Relaxed structures: FrK2Au3Bi2

In FrK2Au3Bi2, a fraction x of the Au atoms was replaced by Ag. Every composition used one cell of 8 atoms with 3 of these sites, and the atoms and the lattice relaxed.

FrK2Au3Bi2 (R-3m), relaxed in PBEsol (VASP):
{"group": "R-3m", "cell": {"a": 6.31, "c": 22.346}, "sites": [["Au", "9d", 0, 0.5, 0.5], ["Bi", "6c", 0, 0, 0.259], ["Fr", "3a", 0, 0, 0], ["K", "6c", 0, 0, 0.4231]]}

FrK2Au3Bi2 (R-3m), relaxed in r2SCAN (VASP):
{"group": "R-3m", "cell": {"a": 6.473, "c": 22.376}, "sites": [["Au", "9d", 0, 0.5, 0.5], ["Bi", "6c", 0, 0, 0.2574], ["Fr", "3a", 0, 0, 0], ["K", "6c", 0, 0, 0.4231]]}

FrK2Au3Bi2 (R-3m), relaxed in GAM (VASP):
{"group": "R-3m", "cell": {"a": 6.654, "c": 23.62}, "sites": [["Au", "9d", 0, 0.5, 0.5], ["Bi", "6c", 0, 0, 0.2566], ["Fr", "3a", 0, 0, 0], ["K", "6c", 0, 0, 0.4234]]}

FrK2AgAu2Bi2 (C2/m), relaxed in PBEsol (VASP):
{"group": "C2/m", "cell": {"a": 10.742, "b": 6.364, "c": 8.337, "beta": 114.66}, "sites": [["Ag", "2c", 0, 0, 0.5], ["Au", "4f", 0.25, 0.25, 0.5], ["Bi", "4i", 0.2391, 0.5, 0.2251], ["Fr", "2a", 0, 0, 0], ["K", "4i", 0.0813, 0.5, 0.7354]]}

FrK2AgAu2Bi2 (C2/m), relaxed in GAM (VASP):
{"group": "C2/m", "cell": {"a": 11.173, "b": 6.713, "c": 8.857, "beta": 113.26}, "sites": [["Ag", "2c", 0, 0, 0.5], ["Au", "4f", 0.25, 0.25, 0.5], ["Bi", "4i", 0.2399, 0.5, 0.2323], ["Fr", "2a", 0, 0, 0], ["K", "4i", 0.0831, 0.5, 0.7319]]}

FrK2Ag2AuBi2 (C2/m), relaxed in PBEsol (VASP):
{"group": "C2/m", "cell": {"a": 10.926, "b": 6.22, "c": 8.536, "beta": 115.9}, "sites": [["Ag", "4f", 0.25, 0.25, 0.5], ["Au", "2c", 0, 0, 0.5], ["Bi", "4i", 0.2437, 0.5, 0.2267], ["Fr", "2a", 0, 0, 0], ["K", "4i", 0.079, 0.5, 0.741]]}

FrK2Ag2AuBi2 (C2/m), relaxed in r2SCAN (VASP):
{"group": "C2/m", "cell": {"a": 11.134, "b": 6.312, "c": 8.675, "beta": 116.1}, "sites": [["Ag", "4f", 0.25, 0.25, 0.5], ["Au", "2c", 0, 0, 0.5], ["Bi", "4i", 0.2455, 0.5, 0.2308], ["Fr", "2a", 0, 0, 0], ["K", "4i", 0.0794, 0.5, 0.742]]}

FrK2Ag3Bi2 (R-3m), relaxed in PBEsol (VASP):
{"group": "R-3m", "cell": {"a": 6.264, "c": 23.278}, "sites": [["Ag", "9d", 0, 0.5, 0.5], ["Bi", "6c", 0, 0, 0.2571], ["Fr", "3a", 0, 0, 0], ["K", "6c", 0, 0, 0.4176]]}

FrK2Ag3Bi2 (R-3m), relaxed in r2SCAN (VASP):
{"group": "R-3m", "cell": {"a": 6.359, "c": 23.683}, "sites": [["Ag", "9d", 0, 0.5, 0.5], ["Bi", "6c", 0, 0, 0.2558], ["Fr", "3a", 0, 0, 0], ["K", "6c", 0, 0, 0.4169]]}
